Relaxed structures: amorphous SiO2/HfO2 with an oxide layer of 75% W and 25% Gd

Each slab has the added oxide between SiO2 below and HfO2 above. Learned potentials melted, quenched and relaxed it. DFT then relaxed only its middle, for up to 12 steps.

A slab (Gd2Hf24O117Si24W6), relaxed in r2SCAN:
173
Lattice="10.5 0 0 0 10.5 0 0 0 30" pbc="T T F"
O 1.223 1.496 5.137
O 0.797 4.043 5.13
O 8.543 4.627 5.106
O 10.306 6.548 5.128
O 3.434 2.932 5.421
O 5.775 4.204 5.367
O 0.224 9.252 5.466
Si 10.056 5 5.61
Si 1.808 2.898 5.746
Si 1.114 0.074 5.918
Si 7.151 4.893 5.93
O 6.842 6.506 5.962
O 2.092 7.518 5.958
Si 0.482 7.724 6.01
O 2.669 10.062 5.972
Si 4.738 3.371 6.324
O 4.549 8.046 6.268
Si 3.081 8.616 6.606
Si 5.918 7.465 6.899
O 5.706 2.26 7.094
O 10.038 4.964 7.241
O 0.391 0.531 7.286
O 1.788 3.089 7.383
O 7.397 4.171 7.377
O 6.677 8.809 7.381
O 8.363 1.619 7.471
O 4.088 4.281 7.52
O 0.072 7.45 7.585
Si 7.131 2.637 7.861
Si 9.507 0.617 8.094
O 1.87 5.605 8.245
O 5.611 6.534 8.191
O 2.691 8.867 8.171
O 8.942 9.605 8.199
Si 2.647 4.184 8.256
Si 0.286 5.98 8.266
Si 7.537 9.067 8.726
O 7.781 7.579 9.343
O 9.768 1.246 9.549
O 6.952 2.72 9.453
Si 6.429 6.692 9.57
O 10.161 5.572 9.684
O 3.017 3.805 9.837
Si 2.641 8.995 9.762
O 6.626 9.836 9.866
O 6.899 5.34 10.256
O 3.999 9.677 10.349
O 1.444 9.973 10.284
O 2.298 7.523 10.37
O 5.4 7.542 10.474
Si 5.449 9.121 10.8
Si 9.491 1.705 11.061
Si 6.695 2.674 11.052
Si 10.256 4.858 11.144
O 5.053 2.559 11.157
O 10.173 3.212 11.176
Si 3.762 3.573 11.28
O 7.908 1.631 11.472
Si 7.433 5.324 11.816
O 1.066 5.582 11.787
Si 1.629 7.115 11.8
Si 0.863 9.908 11.803
O 10.215 0.539 11.97
O 9.023 5.401 11.985
O 0.577 8.34 12.14
O 2.686 2.734 12.214
O 6.973 3.822 12.175
O 4.108 4.911 12.155
O 5.655 9.226 12.405
O 6.876 6.603 12.526
O 2.084 10.408 12.819
O 2.786 7.107 12.902
Si 3.817 5.966 13.419
O 8.156 8.747 13.411
W 2.273 1.58 13.594
W 6.514 8.111 13.727
O 5.017 6.759 14.105
O 0.769 2.041 14.242
O 2.972 5.087 14.554
O 3.436 1.636 14.929
O 0.141 4.527 15.001
O 7.585 6.845 15.136
O 6.315 9.113 15.176
O 0.355 9.621 15.201
Gd 8.607 9.851 15.393
O 7.052 3.897 15.607
O 3.078 8.685 15.625
O 8.198 1.52 15.703
W 1.508 5.267 15.721
O 1.052 6.981 15.899
W 7.333 5.569 16.351
W 1.557 8.965 16.388
O 5.85 0.919 16.827
W 7 2.313 16.794
O 1.919 4.394 17.247
O 2.104 0.037 17.323
Gd 3.776 1.663 17.255
O 8.746 5.301 17.409
O 5.938 5.884 17.377
O 8.96 9.319 17.383
O 5.421 3.305 17.466
O 1.232 8.277 18.11
O 7.909 2.684 18.309
O 3.467 3.031 19.047
O 0.222 3.037 19.138
O 3.892 0.449 19.177
Hf 5.25 4.446 19.165
O 0.231 5.588 19.25
O 3.597 5.594 19.22
O 7.03 8.214 19.227
O 3.827 8.434 19.241
O 7.117 0.285 19.281
Hf 8.777 9.574 19.262
Hf 2.097 9.659 19.341
O 0.164 0.063 19.4
Hf 9.09 4.349 19.377
Hf 1.874 4.283 19.478
O 7.171 5.128 19.509
Hf 5.493 9.455 19.718
O 5.572 2.84 20.458
O 9.147 8.015 20.499
Hf 0.161 1.642 20.672
Hf 3.692 1.774 20.727
Hf 7.166 6.806 20.695
Hf 3.675 6.982 20.709
O 1.831 8.114 20.741
Hf 7.228 1.653 20.753
O 8.849 2.851 20.782
Hf 0.247 6.88 20.774
O 1.919 2.846 20.975
O 2.069 0.348 21.103
O 5.353 5.601 21.104
O 8.89 0.339 21.184
O 5.433 0.36 21.234
O 1.963 5.561 21.186
O 8.997 5.56 21.168
O 5.453 8.075 21.152
O 0.189 1.472 22.817
O 3.695 1.469 22.812
O 7.2 1.469 22.812
O 0.198 6.724 22.826
O 3.705 6.723 22.817
O 7.199 6.722 22.821
O 0.196 4.198 23.015
O 3.699 4.195 23.003
O 7.198 4.194 23.012
O 0.194 9.444 23.018
O 3.695 9.443 23.011
O 7.199 9.441 23.013
Hf 1.945 0.061 23.3
Hf 5.447 0.057 23.294
Hf 8.945 0.061 23.301
Hf 1.949 5.314 23.301
Hf 5.449 5.313 23.299
Hf 8.946 5.314 23.307
Hf 0.195 2.726 24.401
Hf 3.697 2.726 24.393
Hf 7.196 2.721 24.398
Hf 0.196 7.977 24.411
Hf 3.698 7.975 24.404
Hf 7.197 7.974 24.407
O 1.945 1.434 24.768
O 5.448 1.43 24.763
O 8.943 1.431 24.774
O 1.95 3.874 24.823
O 5.444 3.872 24.824
O 8.944 3.873 24.831
O 1.955 6.682 24.776
O 5.448 6.679 24.777
O 8.946 6.681 24.783
O 1.946 9.125 24.831
O 5.446 9.123 24.827
O 8.944 9.125 24.835

A slab (Gd2Hf24O117Si24W6), relaxed in r2SCAN:
173
Lattice="10.5 0 0 0 10.5 0 0 0 30" pbc="T T F"
O 4.267 8.167 5.014
O 4.216 2.88 5.143
O 5.078 5.465 5.068
O 3.462 0.288 5.257
O 1.594 2.156 5.536
O 9.48 2.924 5.454
O 6.843 3.628 5.507
Si 5.203 6.975 5.693
O 1.657 8.867 5.653
Si 3.172 1.799 5.814
Si 5.261 3.991 5.768
O 6.788 7.422 5.796
Si 3.259 9.254 5.764
O 10.28 0.239 5.889
O 8.656 5.58 5.977
O 9.494 8.159 6.025
Si 0.085 1.847 6.086
Si 8.335 3.964 6.081
Si 0.212 9.227 6.377
Si 8.275 7.118 6.457
O 4.516 6.729 7.133
O 3.715 9.208 7.335
O 3.427 1.845 7.424
O 4.916 3.97 7.38
O 0.013 2.103 7.687
O 8.313 3.641 7.662
O 0.502 9.185 7.995
O 8.092 7.309 8.078
Si 3.869 7.798 8.133
Si 4.4 2.756 8.353
Si 9.313 2.744 8.555
O 2.362 7.375 8.56
O 5.733 1.923 8.748
O 7.003 9.775 8.829
O 8.343 1.5 9.058
O 5.228 7.933 9.094
Si 6.896 8.133 9.071
Si 1.18 8.325 9.163
Si 6.871 0.862 9.316
O 3.671 3.379 9.641
O 9.72 3.588 9.841
O 0.383 7.118 9.894
O 1.676 9.345 10.342
O 7.35 7.547 10.509
O 6.477 0.773 10.888
Si 2.817 3.819 10.936
O 2.529 5.455 10.877
O 1.404 3.033 10.971
Si 1.157 6.353 11.135
Si 10.479 3.715 11.254
O 0.134 5.27 11.631
Si 1.365 9.171 11.938
O 7.349 3.037 11.956
Si 7.601 7.106 12.047
O 8.127 5.576 12.221
O 1.275 7.554 12.228
Si 6.878 1.515 12.257
O 3.493 3.25 12.283
O 10.491 9.965 12.299
O 9.679 3.269 12.566
O 8.559 8.286 12.623
O 8.005 0.495 12.884
Si 8.258 4.06 12.854
O 5.362 4.753 12.893
O 6.243 7.203 12.922
O 2.61 9.565 12.906
Si 9.045 9.762 13.037
O 5.567 1.875 13.172
Si 4.741 3.28 13.291
O 3.755 7.069 13.307
Si 5.162 6.21 13.573
O 7.971 4.057 14.428
W 3.271 8.518 14.403
O 9.362 9.689 14.65
O 4.358 3.437 14.867
O 4.838 9.107 14.867
O 0.969 2.345 15
O 5.146 6.024 15.176
O 1.748 9.691 15.318
O 10.235 5.015 15.51
O 7.716 6.563 15.48
O 2.894 7.506 15.834
W 0.11 9.281 15.941
W 8.464 5.069 16.091
W 0.77 3.453 16.294
O 0.254 7.572 16.254
O 6.688 1.394 16.446
O 2.282 4.565 16.381
W 4.764 4.332 16.472
O 6.552 4.339 16.641
Gd 5.882 7.629 16.75
O 7.466 9.219 16.873
O 9.391 3.313 17.062
O 4.346 2.992 17.548
O 4.353 5.855 17.55
O 10.258 9.993 17.513
W 6.645 0.149 17.621
Gd 1.9 6.445 17.613
O 5.003 9.639 17.57
O 8.755 5.864 17.691
O 1.126 2.468 17.785
O 0.575 4.839 18.925
O 8 0.404 18.983
Hf 10.019 2.872 19.063
O 5.713 7.634 19.147
O 0.446 7.748 19.142
O 5.601 0.936 19.197
O 3.108 7.745 19.228
O 5.679 4.304 19.44
O 8.423 7.895 19.45
O 3.074 0.788 19.478
O 3.163 4.427 19.457
O 10.447 0.939 19.613
O 8.613 4.254 19.605
Hf 9.56 6.143 19.638
Hf 9.701 9.536 19.588
Hf 4.309 9.592 19.604
Hf 4.351 2.639 19.688
Hf 4.549 6.007 19.755
Hf 1.603 0.964 20.85
O 0.648 2.866 20.796
Hf 7.048 0.865 20.875
Hf 7.08 4.223 20.901
Hf 1.759 4.502 20.868
Hf 1.766 7.842 20.854
Hf 6.997 7.821 20.854
O 5.848 9.57 20.9
O 0.662 9.555 20.991
O 5.799 2.51 21.121
O 0.583 6.148 21.127
O 5.916 6.089 21.194
O 8.314 2.431 21.291
O 3.083 2.609 21.317
O 8.372 6.112 21.317
O 3.166 6.17 21.324
O 3.163 9.443 21.297
O 8.408 9.678 21.291
O 1.963 0.838 22.964
O 7.213 0.835 22.965
O 1.963 4.336 22.966
O 7.211 4.337 22.966
O 1.963 7.837 22.963
O 7.213 7.833 22.964
O 4.491 0.837 23.165
O 9.743 0.834 23.164
O 4.491 4.34 23.164
O 9.741 4.331 23.165
O 4.492 7.838 23.163
O 9.742 7.834 23.162
Hf 3.381 2.588 23.449
Hf 3.38 6.089 23.449
Hf 8.631 6.084 23.449
Hf 3.38 9.586 23.449
Hf 8.631 9.585 23.449
Hf 8.63 2.583 23.45
Hf 0.719 0.832 24.552
Hf 5.966 0.835 24.552
Hf 0.717 4.332 24.552
Hf 5.966 4.337 24.553
Hf 0.716 7.833 24.55
Hf 5.968 7.835 24.551
O 2.014 2.584 24.922
O 7.261 2.585 24.921
O 2.015 6.087 24.923
O 7.265 6.088 24.924
O 2.014 9.585 24.922
O 7.263 9.588 24.921
O 4.821 2.589 24.977
O 10.073 2.582 24.977
O 4.823 6.089 24.976
O 10.074 6.083 24.974
O 4.822 9.585 24.976
O 10.073 9.583 24.976

A slab (Gd2Hf24O117Si24W6), relaxed in r2SCAN:
173
Lattice="10.5 0 0 0 10.5 0 0 0 30" pbc="T T F"
O 6.141 0.869 5.011
O 4.824 8.987 5.132
O 6.362 3.542 5.238
O 5.346 5.989 5.189
O 8.602 1.873 5.298
O 3.577 0.885 5.631
Si 7.016 2.098 5.638
Si 4.957 0.007 5.739
O 0.947 1.643 5.772
O 10.083 3.88 5.761
O 9.335 6.486 5.822
Si 5.143 7.518 5.799
O 1.465 5.712 5.865
Si 9.977 2.309 6.107
Si 5.979 4.816 6.167
Si 10.425 5.354 6.317
O 6.708 7.78 6.279
O 1.809 9.721 6.424
Si 2.174 0.802 6.452
Si 7.979 6.825 6.697
O 3.753 7.246 6.662
O 7.331 5.355 6.886
Si 2.366 6.455 7.016
O 6.782 2.084 7.25
O 5.356 10.391 7.337
O 5.014 4.557 7.448
O 1.222 7.476 7.561
O 9.706 1.882 7.653
Si 1.21 9.049 7.771
O 10.347 5.186 7.933
O 2.41 1.189 8.048
O 8.545 7.534 8.017
O 10.334 9.829 8.046
Si 6.513 0.741 8.108
O 2.702 5.34 8.143
O 7.905 10.429 8.126
Si 9.359 0.531 8.487
Si 4.13 4.897 8.764
O 4.882 6.374 9.007
O 2.048 9.438 9.141
Si 2.374 0.495 9.533
Si 10.194 4.931 9.514
O 6.025 0.907 9.625
Si 8.448 7.255 9.616
O 8.834 5.711 9.941
O 4.907 8.912 9.855
O 9.311 0.935 10.034
O 10.121 3.41 10.006
Si 5.384 7.408 10.111
O 6.982 7.466 10.222
O 4.067 4.334 10.295
O 0.921 5.6 10.335
O 1.315 1.385 10.359
O 9.426 8.25 10.442
O 3.665 0.561 10.486
Si 5.139 10.383 10.551
Si 10.359 1.98 10.699
O 4.822 6.725 11.498
Si 4.072 5.291 11.655
Si 1.051 5.81 11.938
Si 9.901 8.385 11.991
O 5.826 10.156 11.968
O 10.092 1.979 12.284
O 2.621 5.533 12.268
O 0.648 7.373 12.257
O 10.392 9.88 12.283
O 4.948 4.579 12.859
O 0.121 4.948 12.897
O 8.725 7.957 13.069
Si 9.952 0.652 13.212
O 7.7 4.869 13.57
Gd 6.934 9.526 13.643
O 8.491 0.431 13.807
W 6.1 5.168 14.191
Gd 9.514 6.175 14.263
O 0.605 0.777 14.35
O 6.108 6.899 14.698
O 1.163 6.95 14.994
O 5.25 10.143 15.012
O 5.87 4.075 15.584
O 3.636 5.343 15.616
O 2.64 10.133 15.642
Si 1.229 0.406 15.762
O 0.606 4.578 16.059
W 1.946 5.886 16.151
O 8.258 6.121 16.161
O 1.477 1.86 16.542
W 4.375 9.823 16.549
O 8.024 8.952 16.584
O 0.056 10.123 16.636
O 4.358 2.457 16.77
O 4.897 8.128 16.781
Hf 6.899 7.176 16.925
W 4.442 4.133 17.127
O 9.409 2.723 17.192
W 0.516 3.177 17.482
O 5.625 0.144 17.598
O 5.697 5.615 17.551
O 1.938 6.853 17.638
O 2.603 4.401 17.662
W 9.354 9.311 17.863
O 9.658 7.6 18.113
O 3.141 9.963 18.083
O 0.309 4.632 18.736
O 4.657 3.95 19.002
O 7.28 7.127 19.049
O 0.951 2.118 19.072
O 8.072 9.768 19.106
O 0.394 9.781 19.224
O 7.379 1.965 19.325
O 7.603 4.617 19.426
Hf 2.224 0.444 19.469
Hf 5.999 0.642 19.495
O 4.076 1.417 19.55
Hf 9.203 5.83 19.545
O 4.032 6.717 19.474
Hf 2.178 5.829 19.567
Hf 5.856 5.602 19.697
O 0.521 6.849 19.967
O 5.741 9.399 20.543
O 2.363 4.162 20.654
O 2.486 9.456 20.806
Hf 4.114 2.942 20.88
Hf 0.494 2.959 20.945
Hf 7.675 3.103 20.865
O 9.517 4.305 20.922
Hf 4.099 8.133 20.93
Hf 7.617 8.407 20.859
Hf 0.564 8.581 20.935
O 5.759 4.197 21.166
O 8.843 6.798 21.229
O 2.222 1.663 21.339
O 5.842 6.963 21.337
O 9.297 9.302 21.328
O 5.831 1.661 21.372
O 9.373 1.829 21.367
O 2.451 6.928 21.391
O 0.56 2.844 22.992
O 4.054 2.847 22.991
O 7.562 2.844 22.989
O 0.559 8.094 22.988
O 4.054 8.096 22.987
O 7.562 8.094 22.985
O 0.563 0.317 23.182
O 4.062 0.321 23.181
O 7.563 0.319 23.183
O 0.565 5.566 23.183
O 4.061 5.57 23.182
O 7.564 5.568 23.177
Hf 2.312 1.438 23.475
Hf 5.813 1.436 23.474
Hf 9.314 1.435 23.475
Hf 2.312 6.687 23.474
Hf 5.814 6.686 23.469
Hf 9.314 6.685 23.47
Hf 0.563 4.101 24.576
Hf 4.062 4.103 24.574
Hf 7.564 4.102 24.57
Hf 0.562 9.349 24.572
Hf 7.563 9.348 24.57
Hf 4.061 9.352 24.572
O 2.311 2.811 24.947
O 5.811 2.811 24.942
O 9.313 2.808 24.945
O 2.31 8.06 24.943
O 5.812 8.06 24.937
O 9.312 8.057 24.94
O 2.313 0.002 25.001
O 5.812 0 25
O 2.315 5.253 25.003
O 5.815 5.252 24.997
O 9.311 5.251 24.999
O 9.313 10.499 25.002

A slab (Gd2Hf24O117Si24W6), relaxed in r2SCAN:
173
Lattice="10.5 0 0 0 10.5 0 0 0 30" pbc="T T F"
O 1.266 4.502 5.05
O 9.204 5.132 5.226
O 0.423 7.21 5.158
O 2.024 1.841 5.375
O 6.231 4.824 5.415
O 1.295 9.807 5.443
O 7.524 7.031 5.483
Si 0.225 5.643 5.614
O 9.134 9.117 5.598
O 6.347 9.361 5.564
O 3.734 3.728 5.758
Si 7.704 5.474 5.821
Si 2.143 3.384 5.879
Si 0.193 8.676 5.883
Si 7.675 8.526 6.045
O 3.873 10.435 5.967
Si 2.305 0.413 6.109
Si 4.957 4.532 6.443
Si 5.14 9.681 6.64
O 4.251 5.845 7.081
O 0.579 5.734 7.208
O 1.551 3.405 7.42
O 7.866 5.01 7.37
O 4.654 8.32 7.379
O 0.396 8.59 7.475
O 2.048 0.667 7.692
O 5.615 3.677 7.66
O 7.579 8.41 7.67
O 5.914 10.472 7.841
O 7.849 2.363 8.109
Si 7.139 3.821 8.189
Si 4.088 7.032 8.169
Si 1.022 4.642 8.332
O 2.556 7.418 8.519
O 10.334 1.276 8.749
Si 7.001 9.549 8.665
Si 1.189 8.236 8.823
Si 1.3 0.666 9.088
O 8.169 0.001 9.197
Si 8.785 1.488 9.154
O 10.238 4.59 9.337
O 2.245 4.981 9.378
O 4.85 6.691 9.529
O 1.34 9.624 9.63
O 0.171 7.225 9.71
O 7.042 4.158 9.787
O 6.158 8.846 9.789
O 2.156 1.582 10.085
Si 10.179 5.834 10.449
O 8.871 2.12 10.649
Si 2.337 5.106 11.018
Si 7.317 4.827 11.246
O 8.731 5.666 11.164
Si 4.864 6.762 11.153
Si 6.352 9.151 11.361
O 0.855 5.526 11.55
O 6.255 0.22 11.626
Si 2.248 2.122 11.615
O 2.764 3.669 11.58
O 6.094 5.833 11.577
O 3.421 6.17 11.566
O 7.839 8.537 11.598
O 5.134 8.187 11.947
O 9.682 10.485 11.916
Si 9.684 1.587 11.968
O 0.712 2.076 12.101
O 3.37 1.438 12.478
O 7.17 3.804 12.529
Si 8.996 9.15 12.522
Gd 5.452 1.826 12.676
O 10.02 8.055 13.069
O 8.95 2.192 13.239
O 8.055 9.696 13.75
O 2.829 8.766 13.904
O 5.188 10.403 14.251
O 9.278 4.801 14.367
W 8.14 3.382 14.488
O 6.461 2.278 14.592
Gd 10.313 6.823 14.72
W 4.278 8.923 14.842
O 1.991 6.046 15.032
O 5.354 7.449 14.986
Si 8.275 9.107 15.235
O 7.954 7.525 15.359
O 7.019 4.737 15.588
O 8.893 2.31 15.723
O 9.863 9.263 15.663
Hf 5.792 1.143 16.104
O 7.593 10.287 16.204
Hf 6.455 6.396 16.36
O 4.306 10.077 16.446
O 4.288 2.359 16.488
O 3.245 7.989 16.514
W 2.482 6.324 16.704
Hf 9.602 0.43 16.815
O 4.225 5.457 16.769
O 0.715 7.067 16.989
O 0.515 1.876 17.067
O 6.688 2.555 17.348
O 1.881 4.328 17.344
Hf 4.968 3.694 17.69
O 7.688 7.568 17.652
O 5.22 7.756 18.118
W 4.237 9.217 18.186
O 5.451 0.263 18.301
W 1.139 3.03 18.313
O 6.421 5.176 18.35
O 10.334 9.775 18.257
O 2.42 9.477 18.478
O 8.763 1.041 18.556
O 9.77 3.577 18.698
O 2.396 6.734 18.745
O 2.423 1.897 18.884
Hf 7.842 2.756 18.952
Hf 0.645 7.97 19.018
O 9.425 6.505 19.05
O 4.035 4.352 19.425
W 7.805 7.792 19.421
O 5.916 2.804 19.683
O 6.917 9.271 19.865
O 1.188 4.095 20.024
O 9.288 8.582 20.142
O 4.288 9.553 20.062
Hf 9.676 0.108 20.219
Hf 2.44 0.246 20.259
Hf 5.823 0.63 20.26
Hf 5.923 4.932 20.311
Hf 9.822 5.037 20.272
Hf 2.703 5.532 20.298
O 7.966 4.193 20.439
O 1.004 9.347 20.526
O 7.811 1.293 20.743
O 0.648 1.36 20.725
O 7.305 6.617 20.724
O 0.803 6.553 20.767
O 4.114 1.385 20.905
O 4.435 6.367 20.861
O 2.511 0.099 22.427
O 6.018 0.096 22.433
O 9.508 0.099 22.431
O 6.02 5.345 22.43
O 9.516 5.349 22.428
O 2.516 5.354 22.427
O 2.517 2.624 22.629
O 6.017 2.62 22.636
O 9.514 2.624 22.631
O 2.514 7.876 22.613
O 6.013 7.87 22.621
O 9.511 7.873 22.617
Hf 0.763 1.51 22.917
Hf 4.264 1.51 22.923
Hf 7.765 1.507 22.924
Hf 0.763 6.759 22.905
Hf 4.262 6.757 22.911
Hf 7.763 6.754 22.911
Hf 2.517 4.095 24.013
Hf 6.018 4.092 24.018
Hf 9.518 4.095 24.015
Hf 2.513 9.34 24.006
Hf 6.014 9.337 24.011
Hf 9.512 9.338 24.009
O 0.759 0.129 24.382
O 4.259 0.128 24.385
O 7.762 0.126 24.391
O 0.767 2.943 24.444
O 4.266 2.943 24.45
O 0.765 5.384 24.378
O 4.264 5.383 24.383
O 7.768 5.382 24.386
O 0.764 8.188 24.433
O 4.261 8.188 24.437
O 7.763 8.186 24.438
O 7.768 2.941 24.452

A slab (Gd2Hf24O117Si24W6), relaxed in r2SCAN:
173
Lattice="10.5 0 0 0 10.5 0 0 0 31" pbc="T T F"
O 4.432 2.27 5.461
O 1.666 3.479 5.578
O 6.175 0.134 5.746
O 9.395 3.806 5.805
O 7.003 2.709 5.879
O 8.606 9.774 6.13
Si 5.783 1.675 6.188
Si 3.135 2.977 6.194
O 7.207 5.324 6.421
O 6.801 7.912 6.403
Si 0.353 3.848 6.529
Si 7.929 3.869 6.531
O 0.163 8.031 6.453
Si 7.053 9.508 6.572
O 0.58 0.2 6.686
O 3.737 4.37 6.759
O 2.503 6.864 6.905
Si 10.016 9.482 6.869
O 0.433 5.36 7.146
O 2.725 1.775 7.199
Si 6.63 6.561 7.308
Si 0.928 6.899 7.359
Si 3.577 5.791 7.505
O 5.041 6.431 7.596
Si 1.262 1.297 7.689
O 0.365 2.667 7.676
O 5.627 1.62 7.822
O 8.175 3.65 8.118
O 6.676 9.743 8.145
O 9.646 9.429 8.437
O 7.392 6.573 8.752
Si 6.426 0.661 8.88
O 2.892 5.455 8.936
O 0.65 7.372 8.914
O 1.536 0.612 9.118
O 7.923 1.244 9.143
Si 8.117 2.81 9.52
Si 10.266 8.542 9.65
O 5.538 0.295 10.157
Si 8.096 6.658 10.198
O 3.239 9.463 10.171
O 5.26 8.024 10.257
Si 3.167 4.961 10.449
O 9.086 5.423 10.373
O 8.982 7.972 10.429
Si 1.93 10.347 10.437
O 9.386 2.961 10.539
O 6.825 3.19 10.477
O 2.885 3.375 10.673
O 4.744 5.349 10.69
O 0.672 9.365 10.739
Si 4.758 9.504 10.721
Si 5.377 6.732 11.211
O 6.984 6.532 11.409
Si 9.309 4.284 11.504
O 2.32 0.909 11.594
O 2.342 5.761 11.571
Si 3.12 2.303 11.882
O 4.724 2.205 12.04
O 0.164 4.593 12.284
O 4.838 9.626 12.319
W 6.389 3.066 12.382
O 7.646 9.623 12.474
O 8.072 4.267 12.559
O 4.815 7.02 12.712
Si 1.234 5.727 12.77
O 0.762 7.199 13.052
O 7.158 1.826 13.271
O 2.519 2.737 13.305
O 5.716 4.291 13.523
Si 4.742 8.526 13.509
Gd 6.796 6.193 14.076
W 8.133 9.279 14.082
O 1.734 5.024 14.186
O 9.804 10.008 14.188
O 8.564 7.505 14.25
O 6.118 8.324 14.328
O 3.385 8.74 14.258
Gd 1.251 8.891 14.251
Si 1.752 3.45 14.521
O 0.254 2.693 14.776
O 7.401 10.196 15.551
O 1.526 0.287 16.033
O 2.383 3.072 15.963
O 1.457 7.62 16.043
W 0.404 1.605 16.315
O 6.22 6.083 16.346
O 9.431 0.771 16.799
Hf 7.429 0.194 17.425
O 1.458 5.326 17.537
O 4.101 4.838 17.601
W 1.727 7.074 17.683
O 5.491 10.455 17.764
O 7.361 2.053 17.904
O 0.637 2.6 17.87
Hf 2.587 3.512 17.932
W 5.631 5.722 18
O 3.436 7.651 18.136
O 3.744 1.978 18.298
O 0.395 8.023 18.501
O 6.666 4.438 18.588
Si 4.632 0.77 18.846
O 6.566 7.259 18.81
O 7.925 9.446 19.091
Hf 7.438 2.806 19.7
O 1.91 3.902 19.828
O 9.096 4.095 19.819
O 4.778 6.023 19.842
O 1.47 1.208 19.881
O 5.751 1.427 19.947
O 3.923 10.215 19.909
O 9 1.551 20.008
O 1.97 6.554 19.994
Hf 0.247 2.764 20.192
O 8.95 7.064 20.234
Hf 3.747 7.853 20.194
W 7.367 8.125 20.254
Hf 0.444 7.88 20.533
O 5.537 8.632 20.802
O 2.216 8.802 21.083
O 10.409 9.615 21.235
O 7.045 4.17 21.334
Hf 1.954 0.261 21.436
Hf 2.054 5.121 21.514
Hf 8.9 5.284 21.46
Hf 5.491 0.186 21.56
Hf 8.965 0.389 21.62
Hf 5.314 5.214 21.632
O 0.212 4.168 21.725
O 7.582 9.384 21.652
O 3.743 4.108 21.79
O 7.138 6.689 21.861
O 7.141 1.394 22.032
O 0.208 1.528 22.048
O 0.184 6.626 22.04
O 3.722 6.728 22.012
O 3.742 1.07 22.078
O 1.94 0.24 23.663
O 5.442 0.244 23.663
O 8.948 0.24 23.664
O 1.939 5.49 23.664
O 5.438 5.493 23.662
O 8.948 5.492 23.664
O 1.94 2.769 23.859
O 5.436 2.771 23.856
O 8.937 2.769 23.861
O 1.936 8.018 23.863
O 5.436 8.02 23.859
O 8.934 8.018 23.862
Hf 0.188 1.655 24.147
Hf 3.688 1.657 24.146
Hf 7.186 1.659 24.148
Hf 0.186 6.906 24.15
Hf 3.685 6.908 24.148
Hf 7.184 6.907 24.15
Hf 1.939 4.242 25.248
Hf 5.437 4.243 25.247
Hf 8.94 4.242 25.248
Hf 1.937 9.493 25.249
Hf 5.437 9.493 25.248
Hf 8.937 9.492 25.248
O 0.189 0.286 25.621
O 3.687 0.288 25.619
O 7.189 0.287 25.618
O 0.19 5.537 25.623
O 3.687 5.538 25.621
O 7.188 5.536 25.619
O 0.189 3.096 25.671
O 3.689 3.096 25.673
O 7.185 3.097 25.672
O 0.185 8.346 25.673
O 3.688 8.348 25.674
O 7.183 8.346 25.676
